Relaxed point defects in Mg2Te3O8 (C2/c)

Each is one defect in a periodic cell, named by the atoms that it adds and removes. Nearby atoms may have rearranged, and its site needn't be the most stable one. Unless it was free, the lattice is the bulk crystal's, which may come from another functional.

One interstitial Te atom (Mg12O48Te19, charge +4), loosely relaxed in r2SCAN:
79
Lattice="6.3199 -7.8474 -0.0046 6.3199 7.8474 -0.0046 -1.7122 0 11.4892" pbc="T T T"
O 3.369 0.052 0.146
O 9.552 2.634 0.286
O 9.628 -2.617 0.435
Te 1.768 1.074 0.401
Te 7.868 -1.8 0.461
Te 7.899 3.579 0.627
O 1.292 -0.7 1.304
O 7.449 -3.416 1.398
Mg 3.174 -1.624 1.506
O 5.021 -2.275 1.618
Mg 9.416 1.014 1.616
O 7.487 1.906 1.577
Mg 3.032 3.459 1.619
O 5.026 3.108 1.78
O 11.404 -0.147 2.008
O 2.303 1.723 2.091
O 8.442 4.5 2.16
O 8.789 -0.975 2.309
Te 10.47 -1.894 2.598
Te 5.767 -3.467 2.835
Te 5.844 1.853 2.893
Te 0.447 -0.775 3.002
O 9.32 -3.352 3.522
O 2.877 -0.801 3.461
O 9.556 1.732 3.478
O 6.517 -2.222 3.989
O 0.495 0.769 3.979
Mg 8.629 3.563 3.994
O 4.123 -3.311 4.058
Mg 2.413 1.214 4.084
O 6.747 2.949 4.096
O 4.239 2.024 4.282
Mg 8.29 -1.633 4.357
O 10.425 -1.056 4.35
Te 3.718 -1.625 4.995
Te 10.078 0.927 5.081
Te 3.804 3.644 5.289
O 2.176 -2.626 5.486
O 8.418 0.025 5.453
O 2.148 2.712 5.5
O 2.442 -0.064 6.039
O 8.811 2.478 6.003
O 8.614 -2.672 6.123
Te 0.787 -0.983 6.443
Te 7.086 1.611 6.379
Te 6.955 -3.615 6.503
O 4.111 2.597 7.248
O 0.391 0.711 7.316
O 6.72 3.323 7.255
Mg 2.323 -3.638 7.428
O 10.529 -0.316 7.416
Mg 2.271 1.647 7.42
O 4.266 -2.971 7.546
O 6.656 -1.935 7.458
Mg 8.596 -0.996 7.477
O 7.673 0.752 7.938
O 7.532 -4.514 8.028
O 1.368 -1.863 7.972
Te 5.06 -6.924 8.534
Te 5.126 3.542 8.581
Te 4.998 -1.666 8.656
O 2.582 0.754 9.195
O 2.343 -4.486 9.253
O 8.787 -1.846 9.283
O 5.793 2.166 9.642
Mg 7.891 -3.606 9.766
Mg 1.532 -0.987 9.769
O -0.387 -0.203 9.78
Mg 7.751 1.595 9.753
O 3.437 3.339 9.826
O 9.74 0.765 9.879
O 6.025 -2.674 10.04
O 3.435 -1.949 9.96
Te 3.126 1.646 10.74
Te 2.928 -3.659 10.821
Te 9.419 -0.901 10.754
O 1.302 -2.68 11.141
O 1.405 2.56 11.106
O 7.74 -0.068 11.23

One interstitial Te atom (Mg12O48Te19, charge +3, atomic moments summing to 0.7 μB), loosely relaxed in r2SCAN:
79
Lattice="6.3199 -7.8474 -0.0046 6.3199 7.8474 -0.0046 -1.7122 0 11.4892" pbc="T T T"
O 9.563 -2.672 0.238
O 3.366 0.039 0.166
O 9.558 2.627 0.297
Te 1.741 1.03 0.439
Te 7.889 -1.778 0.481
Te 7.919 3.592 0.641
O 1.291 -0.744 1.299
O 7.479 -3.401 1.439
O 5.032 -2.33 1.602
Mg 3.198 -1.62 1.551
Mg 9.41 0.996 1.624
O 7.483 1.916 1.58
Mg 3.03 3.476 1.612
O 5.014 3.087 1.768
O 11.429 -0.086 2.004
O 2.267 1.726 2.116
O 8.476 4.498 2.18
O 8.777 -0.97 2.256
Te 10.595 -1.888 2.596
Te 5.801 -3.496 2.831
Te 5.845 1.854 2.9
Te 0.453 -0.799 3.065
O 3.154 -0.744 3.481
O 9.542 1.754 3.476
O 9.382 -3.355 3.558
O 6.539 -2.23 3.977
Mg 8.639 3.591 4.013
O 4.171 -3.328 4.083
O 0.43 0.763 4.083
Mg 2.414 1.18 4.109
O 6.743 2.979 4.084
Mg 8.311 -1.607 4.303
O 10.346 -1 4.337
O 4.24 2.038 4.284
Te 3.814 -1.628 5.022
Te 10.064 0.933 5.069
Te 3.801 3.66 5.282
O 2.208 -2.589 5.462
O 8.378 0.059 5.45
O 2.151 2.716 5.505
O 2.469 -0.041 6.042
O 8.78 2.506 6.002
O 8.605 -2.647 6.102
Te 0.823 -0.979 6.423
Te 7.063 1.633 6.382
Te 6.961 -3.605 6.488
O 0.389 0.7 7.317
O 4.114 2.563 7.29
O 6.701 3.343 7.271
Mg 2.312 -3.64 7.424
O 6.63 -1.915 7.41
O 10.514 -0.321 7.401
Mg 2.263 1.653 7.427
O 4.256 -3.026 7.539
Mg 8.57 -0.981 7.451
O 7.658 0.771 7.937
O 7.534 -4.496 8.02
O 1.388 -1.858 7.961
Te 5.053 -6.953 8.539
Te 4.966 -1.696 8.628
Te 5.104 3.54 8.606
O 8.765 -1.849 9.237
O 2.552 0.752 9.203
O 2.338 -4.485 9.257
O 5.8 2.185 9.676
Mg 7.847 -3.6 9.781
Mg 1.521 -0.995 9.77
O -0.396 -0.241 9.776
Mg 7.754 1.6 9.761
O 3.413 3.336 9.849
O 3.399 -1.943 9.946
O 9.733 0.735 9.879
O 5.953 -2.698 9.974
Te 9.373 -0.941 10.74
Te 2.941 -3.651 10.818
Te 3.093 1.637 10.754
O 1.379 2.53 11.116
O 1.306 -2.69 11.159
O 7.718 -0.066 11.213

O in place of one Mg atom (Mg11O49Te18, charge +2), loosely relaxed in r2SCAN:
78
Lattice="6.3199 -7.8474 -0.0046 6.3199 7.8474 -0.0046 -1.7122 0 11.4892" pbc="T T T"
O 3.287 -0.06 0.188
O 9.635 2.658 0.232
O 9.533 -2.604 0.29
Te 1.583 0.754 0.34
Te 7.987 3.589 0.62
Te 7.893 -1.669 0.725
O 1.156 -0.835 1.345
Mg 3.153 -1.667 1.481
O 7.558 1.936 1.54
O 11.333 0.296 1.601
Mg 9.44 1.01 1.65
O 7.518 -3.346 1.653
O 5.03 2.935 1.718
Mg 3.172 3.678 1.723
O 5.066 -2.132 1.801
O 8.527 -0.775 2.232
O 8.645 4.47 2.155
O 2.481 1.524 2.267
Te 5.786 6.921 2.786
Te 5.944 1.817 2.919
Te 5.826 -3.37 2.974
O 3.073 -0.411 3.209
O 2.501 0.772 3.391
O 9.612 1.906 3.494
O 3.255 4.442 3.576
O 0.408 0.201 3.95
O 6.806 3.051 4.013
Mg 8.687 3.696 4.029
O 6.747 -2.248 4.131
Mg 8.654 -1.627 4.097
O 10.572 -0.677 4.126
O 4.207 -3.181 4.327
O 4.412 1.954 4.3
Te 10.166 1.03 5.039
Te 3.865 3.587 5.142
O 2.09 -2.497 5.439
O 8.549 0.077 5.424
Te 3.786 -1.614 5.457
O 2.202 2.746 5.585
O 8.768 2.613 6.046
O 8.738 -2.58 6.086
O 2.434 -0.146 6.321
Te 7.178 -3.659 6.374
Te 0.692 -0.93 6.448
Te 7.123 1.642 6.377
O 4.029 -2.556 7.219
O 6.612 -1.905 7.283
O 6.664 3.299 7.315
Mg 2.144 -3.591 7.433
Mg 8.582 -1.007 7.431
O 0.315 0.737 7.421
O 10.555 -0.424 7.549
Mg 2.302 1.631 7.454
O 4.223 2.243 7.458
O 7.703 0.774 7.937
O 7.687 -4.46 7.993
O 1.115 -1.901 8.003
Te 4.932 -6.91 8.579
Te 5.159 -1.666 8.643
Te 5.038 3.445 8.617
O 2.498 -4.505 9.197
O 8.604 -1.843 9.266
O 2.46 0.793 9.291
O 5.791 -3.081 9.654
Mg 1.583 -0.993 9.73
Mg 7.761 -3.64 9.798
O 3.423 -1.952 9.776
Mg 7.79 1.613 9.787
O 5.88 2.288 9.816
O 9.72 0.69 9.948
O -0.359 -0.056 9.958
O 3.372 3.332 9.983
Te 3.029 -3.614 10.754
Te 9.211 -1.017 10.832
Te 3.013 1.647 10.865
O 1.391 -2.668 11.084
O 7.588 -0.057 11.169
O 1.297 2.498 11.27

O in place of one Mg atom (Mg11O49Te18, charge +4), loosely relaxed in r2SCAN:
78
Lattice="6.3199 -7.8474 -0.0046 6.3199 7.8474 -0.0046 -1.7122 0 11.4892" pbc="T T T"
O 3.363 -0.02 0.182
O 9.587 2.64 0.188
O 9.542 -2.591 0.315
Te 1.648 0.774 0.347
Te 8.018 3.648 0.662
Te 7.897 -1.672 0.761
O 1.229 -0.818 1.348
Mg 3.264 -1.628 1.506
O 11.356 0.276 1.563
O 7.568 1.974 1.593
Mg 9.464 1.001 1.657
Mg 3.233 3.71 1.719
O 7.601 -3.346 1.75
O 5.089 3.053 1.776
O 5.183 -2.093 1.874
O 2.404 -3.359 2.177
O 8.532 -0.765 2.26
O 2.548 1.493 2.375
Te 5.842 6.897 2.718
Te 6.012 1.923 2.933
Te 5.874 -3.401 3.007
O 3.087 -0.46 3.299
O 2.44 0.704 3.459
O 9.645 1.871 3.518
O 3.343 4.411 3.716
O 0.45 0.205 3.89
Mg 8.703 -1.623 4.083
O 10.665 -0.701 4.106
O 6.889 3.084 4.067
Mg 8.767 3.692 4.058
O 4.256 -3.155 4.348
O 6.853 -2.398 4.261
O 4.489 2.035 4.561
Te 10.22 0.976 5.044
Te 3.426 3.375 5.262
O 2.125 -2.518 5.47
Te 3.791 -1.591 5.468
O 8.628 -0.031 5.452
O 1.804 2.52 5.497
O 8.811 -2.905 6.125
O 8.806 2.573 6.067
Te 7.152 1.626 6.33
Te 6.919 -3.664 6.442
O 2.424 -0.166 6.364
Te 0.684 -0.988 6.467
O 3.943 2.772 7.121
O 4.07 -2.562 7.237
O 6.597 3.308 7.208
O 6.682 -1.902 7.251
Mg 2.156 -3.617 7.404
Mg 8.591 -1.003 7.466
O 0.281 0.656 7.456
Mg 2.101 1.597 7.48
O 10.561 -0.507 7.603
O 7.69 0.777 7.914
O 7.494 -4.522 8.002
O 1.107 -1.951 8.025
Te 4.889 -6.943 8.6
Te 5.07 3.617 8.555
Te 5.113 -1.66 8.686
O 2.431 -4.504 9.186
O 2.553 0.785 9.245
O 8.564 -1.851 9.275
O 5.746 2.218 9.557
O 5.774 -3.073 9.661
Mg 1.59 -0.981 9.732
Mg 7.731 -3.637 9.785
O 3.421 -1.952 9.779
Mg 7.725 1.588 9.758
O 3.376 3.36 9.799
O 9.685 0.681 9.946
O -0.343 -0.027 9.995
Te 3.016 -3.65 10.735
Te 9.186 -1.028 10.84
Te 3.08 1.703 10.791
O 1.413 -2.662 11.123
O 7.556 -0.066 11.181
O 1.383 2.543 11.239

O in place of one Mg atom (Mg11O49Te18, charge -2), loosely relaxed in r2SCAN:
78
Lattice="6.3199 -7.8474 -0.0046 6.3199 7.8474 -0.0046 -1.7122 0 11.4892" pbc="T T T"
O 9.619 -2.554 0.291
O 3.265 0.038 0.308
O 9.617 2.662 0.313
Te 7.936 -1.653 0.617
Te 7.963 3.61 0.631
Te 1.64 1.032 0.672
O 7.542 -3.308 1.517
O 7.52 1.935 1.517
O 5.029 -2.369 1.624
O 1.181 -0.649 1.641
O 11.245 0.208 1.579
Mg 3.149 -1.585 1.705
Mg 9.383 0.997 1.652
O 5.052 3.015 1.703
Mg 3.121 3.639 1.71
O 2.173 1.951 2.147
O 8.497 -0.763 2.18
O 8.533 4.491 2.189
Te 5.852 7.05 2.835
Te 5.861 -3.49 2.883
Te 5.867 1.827 2.902
O 3.514 -0.805 3.465
O 9.597 1.852 3.484
O 3.254 4.482 3.54
O 6.304 -7.072 3.831
O 6.735 -2.275 3.996
Mg 8.622 -1.615 4.039
O 6.824 2.984 4.021
Mg 8.722 3.657 4.031
O 10.51 -0.712 4.15
O 4.318 -3.369 4.189
O 4.375 1.983 4.229
O 1.197 0.346 4.628
Te 3.899 -1.552 5.08
Te 10.153 0.986 5.057
Te 3.868 3.611 5.092
O 2.251 -2.554 5.377
O 8.469 0.091 5.391
O 2.247 2.774 5.604
O 8.731 -2.553 6.048
O 8.756 2.595 6.038
Te 0.872 -0.988 6.326
Te 7.173 -3.633 6.395
O 2.662 -0.236 6.368
Te 7.102 1.658 6.359
O 6.686 -1.935 7.339
O 0.408 0.679 7.311
O 6.702 3.322 7.305
Mg 2.301 -3.607 7.436
Mg 8.582 -0.981 7.415
O 10.488 -0.289 7.382
Mg 2.347 1.574 7.387
O 4.24 -3.054 7.499
O 4.273 2.227 7.484
O 7.663 0.779 7.924
O 7.71 -4.471 7.991
O 1.332 -1.921 7.958
Te 5.109 -7.039 8.57
Te 5.063 -1.8 8.593
Te 5.082 3.458 8.615
O 8.748 -1.853 9.239
O 2.413 -4.467 9.279
O 2.413 0.756 9.277
Mg 1.48 -1.036 9.747
O -0.46 -0.441 9.736
Mg 7.829 -3.609 9.793
O 5.921 -2.924 9.829
Mg 7.833 1.618 9.767
O 5.938 2.308 9.816
O 3.417 -1.916 9.949
O 9.737 0.703 9.888
O 3.441 3.313 9.939
Te 2.997 -3.595 10.842
Te 9.311 -0.966 10.795
Te 2.979 1.63 10.829
O 7.647 -0.037 11.109
O 1.339 2.581 11.13
O 1.334 -2.668 11.163

O in place of one Mg atom (Mg11O49Te18, charge -4), loosely relaxed in r2SCAN:
78
Lattice="6.3199 -7.8474 -0.0046 6.3199 7.8474 -0.0046 -1.7122 0 11.4892" pbc="T T T"
O 3.255 0.093 0.168
O 9.613 2.669 0.339
O 9.586 -2.578 0.378
Te 1.622 1.091 0.542
Te 7.931 -1.63 0.662
Te 7.943 3.589 0.665
O 4.988 -2.523 1.438
Mg 3.161 -1.543 1.521
O 1.205 -0.598 1.468
O 7.493 -3.297 1.579
O 11.286 0.157 1.551
O 7.535 1.932 1.563
Mg 9.437 0.986 1.698
O 5.005 2.955 1.772
Mg 3.079 3.63 1.76
O 2.114 1.935 2.086
O 8.489 -0.749 2.234
O 8.476 4.528 2.19
Te 5.796 -3.44 2.883
O 4.132 -0.521 2.892
Te 6.06 7.177 2.909
Te 5.858 1.802 2.985
O 9.634 1.879 3.512
O 3.16 4.427 3.592
O 6.045 -6.956 3.928
O 4.125 -3.082 4
O 6.67 -2.214 3.989
Mg 8.595 -1.604 4.08
O 1.834 -0.832 4.087
O 6.777 3.046 4.052
Mg 8.685 3.698 4.148
O 10.486 -0.828 4.189
O 4.336 1.962 4.302
Te 3.646 -1.154 4.581
Te 10.349 0.902 4.967
Te 3.802 3.598 5.155
O 8.509 0.112 5.409
O 2.162 2.76 5.635
O 2.227 -2.64 5.687
O 8.679 -2.561 6.071
O 8.775 2.612 6.074
Te 1.043 -1.146 6.332
Te 7.211 1.58 6.331
Te 7.101 -3.598 6.431
O 2.596 -0.11 6.543
O 6.658 -1.89 7.341
O 0.338 0.74 7.332
O 6.674 3.247 7.316
Mg 2.335 -3.654 7.45
O 10.517 -0.402 7.444
Mg 2.245 1.628 7.45
Mg 8.614 -1.001 7.457
O 4.167 2.341 7.467
O 4.317 -3.192 7.644
O 7.716 0.747 7.943
O 7.635 -4.413 8.035
O 1.28 -1.977 8.038
Te 5.123 -7.022 8.5
Te 5.03 -1.793 8.606
Te 5.137 3.443 8.611
O 2.304 -4.481 9.292
O 8.734 -1.809 9.311
O 2.457 0.796 9.282
Mg 1.485 -0.993 9.746
Mg 7.851 -3.547 9.843
O -0.433 -0.338 9.763
Mg 7.811 1.577 9.786
O 5.879 2.179 9.785
O 5.968 -2.792 9.898
O 3.397 -1.919 9.962
O 9.703 0.73 10.004
O 3.448 3.346 9.97
Te 2.981 -3.626 10.835
Te 2.995 1.662 10.846
Te 9.34 -0.926 10.886
O 1.348 2.621 11.13
O 1.32 -2.666 11.154
O 7.617 -0.061 11.192

O in place of one Mg atom (Mg11O49Te18, charge +1, atomic moments summing to 0.9 μB), loosely relaxed in r2SCAN:
78
Lattice="6.3199 -7.8474 -0.0046 6.3199 7.8474 -0.0046 -1.7122 0 11.4892" pbc="T T T"
O 3.27 -0.065 0.188
O 9.646 2.659 0.225
O 9.529 -2.61 0.298
Te 1.567 0.752 0.408
Te 7.989 3.581 0.621
Te 7.881 -1.688 0.715
O 1.151 -0.85 1.367
Mg 3.145 -1.664 1.509
O 7.577 1.93 1.531
O 7.511 -3.367 1.642
O 11.286 0.226 1.584
Mg 9.425 0.991 1.646
O 5.077 2.986 1.719
Mg 3.178 3.638 1.728
O 5.07 -2.156 1.766
O 8.483 -0.783 2.223
O 8.66 4.453 2.154
O 2.509 1.505 2.254
Te 5.783 6.93 2.834
Te 5.937 1.838 2.928
Te 5.817 -3.383 2.962
O 3.154 -0.456 3.255
O 2.484 0.723 3.405
O 9.643 1.89 3.491
O 3.235 4.431 3.568
O 0.252 0.301 3.97
O 6.846 3.047 4.017
Mg 8.718 3.687 4.031
O 6.734 -2.257 4.12
Mg 8.628 -1.636 4.09
O 10.498 -0.734 4.119
O 4.207 -3.146 4.295
O 4.447 1.99 4.286
Te 10.193 0.984 5.022
Te 3.889 3.605 5.129
O 2.104 -2.482 5.422
Te 3.783 -1.574 5.422
O 8.535 0.098 5.427
O 2.232 2.763 5.6
O 8.724 -2.556 6.081
O 8.791 2.637 6.051
O 2.434 -0.126 6.29
Te 7.184 -3.653 6.376
Te 0.688 -0.919 6.428
Te 7.152 1.663 6.363
O 4.022 -2.548 7.2
O 6.609 -1.906 7.285
O 6.676 3.312 7.322
Mg 2.162 -3.576 7.429
Mg 8.576 -1 7.441
O 0.321 0.738 7.413
Mg 2.317 1.637 7.449
O 4.246 2.226 7.473
O 10.554 -0.423 7.556
O 7.713 0.789 7.933
O 7.7 -4.456 7.992
O 1.136 -1.878 7.989
Te 4.943 -6.93 8.61
Te 5.145 -1.679 8.625
Te 5.048 3.45 8.616
O 2.503 -4.492 9.196
O 8.597 -1.843 9.274
O 2.442 0.799 9.294
O 5.78 -3.084 9.643
Mg 1.554 -0.988 9.738
Mg 7.757 -3.642 9.803
O 3.413 -1.939 9.779
Mg 7.804 1.614 9.784
O 5.9 2.297 9.819
O -0.374 -0.089 9.966
O 9.71 0.683 9.956
O 3.382 3.329 9.977
Te 3.023 -3.602 10.757
Te 9.211 -1.023 10.848
Te 2.998 1.659 10.87
O 1.384 -2.666 11.09
O 7.58 -0.063 11.166
O 1.308 2.516 11.28

O in place of one Mg atom (Mg11O49Te18, charge +3, atomic moments summing to 0.9 μB), loosely relaxed in r2SCAN:
78
Lattice="6.3199 -7.8474 -0.0046 6.3199 7.8474 -0.0046 -1.7122 0 11.4892" pbc="T T T"
O 3.362 -0.021 0.151
O 9.591 2.638 0.188
O 9.538 -2.595 0.336
Te 1.639 0.758 0.396
Te 8.024 3.653 0.668
Te 7.876 -1.697 0.752
O 1.243 -0.835 1.364
Mg 3.261 -1.615 1.529
O 11.314 0.207 1.573
O 7.575 1.973 1.592
O 7.59 -3.373 1.739
Mg 9.446 0.973 1.662
Mg 3.232 3.659 1.722
O 5.186 -2.134 1.834
O 5.139 3.124 1.783
O 2.425 -3.372 2.183
O 8.453 -0.765 2.257
O 2.662 1.508 2.285
Te 5.846 6.918 2.812
Te 6.015 1.946 2.925
Te 5.86 -3.43 2.995
O 3.237 -0.444 3.291
O 2.563 0.741 3.424
O 9.663 1.838 3.524
O 3.293 4.389 3.706
O 0.283 0.294 3.966
Mg 8.657 -1.635 4.073
O 10.538 -0.792 4.096
O 6.925 3.073 4.067
Mg 8.8 3.674 4.073
O 4.259 -3.135 4.317
O 6.831 -2.419 4.25
O 4.532 2.081 4.587
Te 10.244 0.896 5.024
Te 3.417 3.385 5.266
O 2.144 -2.494 5.441
Te 3.801 -1.551 5.433
O 8.591 -0.019 5.469
O 1.8 2.523 5.513
O 8.798 -2.897 6.124
O 8.814 2.599 6.079
O 2.426 -0.144 6.327
Te 7.177 1.636 6.325
Te 6.912 -3.665 6.45
Te 0.689 -0.978 6.437
O 3.936 2.796 7.129
O 4.067 -2.561 7.237
O 6.598 3.323 7.21
O 6.683 -1.901 7.252
Mg 2.169 -3.603 7.396
O 0.274 0.658 7.433
Mg 8.579 -0.995 7.487
Mg 2.092 1.6 7.469
O 10.55 -0.52 7.61
O 7.693 0.789 7.923
O 7.491 -4.519 8.01
O 1.135 -1.93 8.002
Te 4.895 -6.97 8.621
Te 5.084 3.627 8.558
Te 5.097 -1.667 8.677
O 2.428 -4.497 9.185
O 2.553 0.789 9.23
O 8.553 -1.843 9.297
O 5.758 2.226 9.559
O 5.765 -3.08 9.654
Mg 1.572 -0.974 9.726
Mg 7.734 -3.632 9.795
O 3.413 -1.946 9.787
Mg 7.732 1.586 9.764
O 3.39 3.361 9.785
O -0.356 -0.068 9.988
O 9.679 0.678 9.966
Te 3.012 -3.647 10.737
Te 3.071 1.707 10.781
Te 9.187 -1.028 10.874
O 1.407 -2.665 11.126
O 7.547 -0.069 11.193
O 1.406 2.57 11.227

O in place of one Mg atom (Mg11O49Te18, charge -1, atomic moments summing to 0.9 μB), loosely relaxed in r2SCAN:
78
Lattice="6.3199 -7.8474 -0.0046 6.3199 7.8474 -0.0046 -1.7122 0 11.4892" pbc="T T T"
O 9.617 -2.566 0.289
O 3.245 0.017 0.316
O 9.599 2.659 0.311
Te 7.949 -1.647 0.617
Te 1.638 1.042 0.647
Te 7.948 3.608 0.631
O 7.54 -3.302 1.533
O 7.506 1.937 1.528
O 5.023 -2.358 1.646
O 1.126 -0.673 1.609
O 11.24 0.307 1.55
Mg 9.355 1.024 1.647
Mg 3.134 -1.597 1.707
O 5.046 3.027 1.713
Mg 3.112 3.632 1.728
O 2.158 1.932 2.147
O 8.547 -0.769 2.178
O 8.507 4.492 2.194
Te 5.746 6.951 2.678
Te 5.881 -3.48 2.878
Te 5.851 1.829 2.908
O 3.425 -0.829 3.499
O 9.587 1.87 3.485
O 3.249 4.493 3.552
O 0.114 0.742 3.737
O 6.717 -2.244 3.995
Mg 8.626 -1.608 4.043
O 6.808 2.981 4.043
Mg 8.698 3.66 4.028
O 10.594 -0.668 4.13
O 4.304 -3.371 4.203
O 4.347 1.987 4.227
O 1.248 0.5 4.398
Te 3.935 -1.591 5.074
Te 10.134 1.022 5.064
Te 3.862 3.616 5.103
O 8.498 0.068 5.371
O 2.268 -2.565 5.454
O 2.236 2.775 5.618
O 8.769 2.563 6.027
O 8.734 -2.557 6.053
Te 7.173 -3.627 6.415
Te 0.962 -1.027 6.44
O 2.667 -0.205 6.409
Te 7.084 1.654 6.361
O 6.688 -1.926 7.35
O 0.429 0.668 7.324
O 6.721 3.322 7.297
Mg 8.595 -0.984 7.406
O 10.514 -0.297 7.363
Mg 2.357 1.599 7.432
Mg 2.341 -3.652 7.454
O 4.247 -3.031 7.495
O 4.277 2.244 7.475
O 7.673 0.777 7.913
O 7.694 -4.474 8.007
O 1.308 -1.97 8.017
Te 5.1 -7.032 8.567
Te 5.071 -1.787 8.606
Te 5.083 3.462 8.624
O 8.756 -1.872 9.22
O 2.42 -4.479 9.288
O 2.432 0.746 9.298
O -0.453 -0.422 9.733
Mg 7.82 -3.612 9.805
O 5.912 -2.928 9.838
Mg 1.484 -1.026 9.818
Mg 7.822 1.616 9.766
O 5.922 2.289 9.808
O 9.729 0.702 9.863
O 3.437 3.31 9.941
O 3.404 -1.928 9.95
Te 9.306 -0.965 10.764
Te 2.994 1.635 10.845
Te 2.996 -3.601 10.851
O 7.635 -0.053 11.077
O 1.333 2.562 11.136
O 1.327 -2.678 11.18

O in place of one Mg atom (Mg11O49Te18, charge -3, atomic moments summing to 0.9 μB), loosely relaxed in r2SCAN:
78
Lattice="6.3199 -7.8474 -0.0046 6.3199 7.8474 -0.0046 -1.7122 0 11.4892" pbc="T T T"
O 3.252 0.088 0.256
O 9.597 2.663 0.313
O 9.583 -2.55 0.351
Te 7.915 -1.62 0.637
Te 1.608 1.086 0.574
Te 7.936 3.601 0.652
O 7.484 -3.293 1.537
O 4.954 -2.47 1.534
O 1.127 -0.587 1.469
O 7.512 1.933 1.542
O 11.205 0.158 1.569
Mg 9.382 1.002 1.681
Mg 3.079 3.633 1.741
Mg 3.103 -1.507 1.771
O 5.001 2.967 1.756
O 2.106 1.943 2.108
O 8.451 -0.742 2.213
O 8.487 4.486 2.196
Te 5.832 -3.479 2.861
Te 5.935 7.16 2.892
Te 5.847 1.825 2.98
O 4.321 -0.493 3.136
O 9.626 1.882 3.497
O 3.162 4.458 3.567
O 2.32 -1.05 3.722
O 6.129 -7.02 3.94
O 6.678 -2.249 3.986
O 4.192 -3.193 4.082
Mg 8.583 -1.595 4.059
O 6.782 3.034 4.07
Mg 8.679 3.683 4.105
O 10.478 -0.789 4.157
O 4.331 1.986 4.286
Te 3.795 -1.385 4.863
Te 10.289 0.938 4.985
Te 3.8 3.619 5.127
O 8.507 0.117 5.392
O 2.238 -2.582 5.645
O 2.163 2.781 5.621
O 8.674 -2.548 6.063
O 8.772 2.626 6.055
Te 7.179 1.627 6.336
Te 7.097 -3.595 6.415
Te 0.955 -1.037 6.402
O 2.56 -0.06 6.35
O 0.37 0.68 7.348
O 6.685 3.293 7.309
Mg 2.327 -3.63 7.441
O 6.661 -1.89 7.354
Mg 8.595 -0.99 7.441
O 10.523 -0.415 7.437
Mg 2.272 1.648 7.44
O 4.189 2.317 7.461
O 4.284 -3.116 7.593
O 7.726 0.779 7.931
O 7.627 -4.429 8.017
O 1.284 -1.913 8.03
Te 5.078 -7.056 8.557
Te 5.036 -1.781 8.618
Te 5.109 3.447 8.614
O 2.342 -4.462 9.287
O 8.726 -1.83 9.289
O 2.423 0.787 9.288
Mg 7.829 -3.572 9.823
Mg 1.473 -0.993 9.825
O -0.453 -0.38 9.781
Mg 7.814 1.602 9.779
O 5.886 2.209 9.78
O 5.939 -2.836 9.886
O 9.719 0.702 9.946
O 3.44 3.337 9.947
O 3.387 -1.905 9.967
Te 2.986 1.66 10.848
Te 2.953 -3.599 10.853
Te 9.303 -0.959 10.864
O 7.614 -0.045 11.149
O 1.351 2.629 11.136
O 1.293 -2.666 11.158

O in place of one Te atom (Mg12O49Te17, charge +2), loosely relaxed in r2SCAN:
78
Lattice="6.3199 -7.8474 -0.0046 6.3199 7.8474 -0.0046 -1.7122 0 11.4892" pbc="T T T"
O 9.571 -2.534 0.3
O 9.671 2.755 0.304
O 4.23 0.143 0.496
Te 8.022 3.713 0.531
Te 7.94 -1.574 0.663
O 1.714 0.909 1.25
O 4.834 2.63 1.333
O 7.498 2.028 1.439
O 7.536 -3.264 1.601
Mg 3.351 -1.531 1.623
Mg 2.991 3.629 1.565
O 5.146 -2.276 1.728
O 1.482 -0.348 1.695
Mg 9.415 1.079 1.663
O 11.336 0.45 1.761
O 8.523 4.623 2.112
O 8.482 -0.702 2.225
O 1.95 1.785 2.272
Te 5.892 1.696 2.7
Te 5.933 -3.494 2.882
Te 5.748 7.145 3.001
O 3.292 4.441 3.433
O 3.25 -0.785 3.523
O 9.397 1.852 3.54
O 6.535 3.075 3.773
O 4.179 1.893 3.92
Mg 8.498 3.657 3.898
O 6.744 -2.351 4.123
Mg 8.635 -1.626 4.054
O 4.218 -3.386 4.167
O 10.537 -0.677 4.209
O 0.357 0.422 4.169
Mg 2.32 0.919 4.173
Te 3.882 3.536 4.961
Te 3.74 -1.759 5.089
Te 10.036 1.1 5.142
O 2.076 -2.647 5.354
O 2.27 2.588 5.422
O 8.479 0.021 5.475
O 8.838 -2.707 5.98
O 8.652 2.532 6.044
O 2.44 -0.146 6.055
Te 7.205 -3.646 6.393
Te 0.702 -0.969 6.416
Te 7.022 1.55 6.444
O 4.132 -2.786 7.206
O 6.751 -1.953 7.258
O 0.434 0.693 7.348
O 6.629 3.254 7.34
Mg 2.22 -3.643 7.395
O 10.517 -0.199 7.424
Mg 8.665 -1.019 7.455
Mg 2.33 1.562 7.505
O 4.291 1.975 7.571
O 1.294 -1.917 7.909
O 7.626 0.714 7.988
O 1.551 3.4 7.968
Te 5.06 -1.708 8.5
Te 5.092 -7.033 8.742
Te 5.029 3.291 8.655
O 2.479 -4.464 9.235
O 8.779 -1.862 9.318
O 2.273 0.77 9.41
O 5.816 -2.975 9.632
O 3.416 -1.917 9.727
Mg 1.461 -1.066 9.706
Mg 7.735 -3.564 9.779
O -0.467 -0.511 9.785
Mg 7.877 1.619 9.814
O 9.738 0.693 9.948
O 6.013 2.316 9.892
O 3.465 3.121 10.162
Te 3.082 -3.546 10.756
Te 9.326 -0.974 10.882
Te 2.548 1.693 11.003
O 1.452 -2.548 11.158
O 7.673 -0.016 11.215
O 1.033 2.725 11.155
